Relaxed structures from a DFT study of these cases:
- bulk tetragonal (P4mm) BaTiO3; stress-free
- bulk cubic perovskite SrRuO3; stress-free
- a shorted capacitor of tetragonal (P4mm) BaTiO3 (001) between RuO2-ended SrRuO3(001) electrodes; 13 cation planes thick, ending in BaO, cubic perovskite SrRuO3 strained to fit the film, abrupt single-domain model

They can include metastable forms, forms that only their symmetry keeps from distorting, and reference structures, such as a clean host or a free molecule. Many lattices were held, and may come from another functional. Learned potentials proposed many of the starting structures, and made any amorphous part.

A periodic stack of film and electrode (7 Ba, 30 O, 4 Ru, 3 Sr and 6 Ti atoms), relaxed in r2SCAN+rVV10 with its third lattice vector free:
50
Lattice="3.9652 0 0 0 3.9652 0 0 0 39.6858" pbc="T T T"
Ba 0 0 0.03
O 1.983 1.983 0.024
O 1.983 0 2.008
O 0 1.983 2.008
Ti 1.983 1.983 2.062
Ba 0 0 4.032
O 1.983 1.983 3.986
O 1.983 0 6.012
O 0 1.983 6.012
Ti 1.983 1.983 6.069
Ba 0 0 8.034
O 1.983 1.983 7.991
O 1.983 0 10.018
O 0 1.983 10.018
Ti 1.983 1.983 10.076
Ba 0 0 12.039
O 1.983 1.983 11.997
O 1.983 0 14.025
O 0 1.983 14.025
Ti 1.983 1.983 14.083
Ba 0 0 16.047
O 1.983 1.983 16.005
O 1.983 0 18.031
O 0 1.983 18.031
Ti 1.983 1.983 18.088
O 1.983 1.983 20.011
Ba 0 0 20.055
O 1.983 0 22.036
O 0 1.983 22.036
Ti 1.983 1.983 22.085
O 1.983 1.983 23.998
Ba 0 0 24.08
Ru 1.983 1.983 26.042
O 1.983 0 26.088
O 0 1.983 26.088
Sr 0 0 28.016
O 1.983 1.983 28.013
O 1.983 0 29.953
O 0 1.983 29.953
Ru 1.983 1.983 29.955
Sr 0 0 31.88
O 1.983 1.983 31.876
O 1.983 0 33.79
O 0 1.983 33.79
Ru 1.983 1.983 33.802
O 1.983 1.983 35.728
Sr 0 0 35.757
O 1.983 0 37.641
O 0 1.983 37.641
Ru 1.983 1.983 37.723
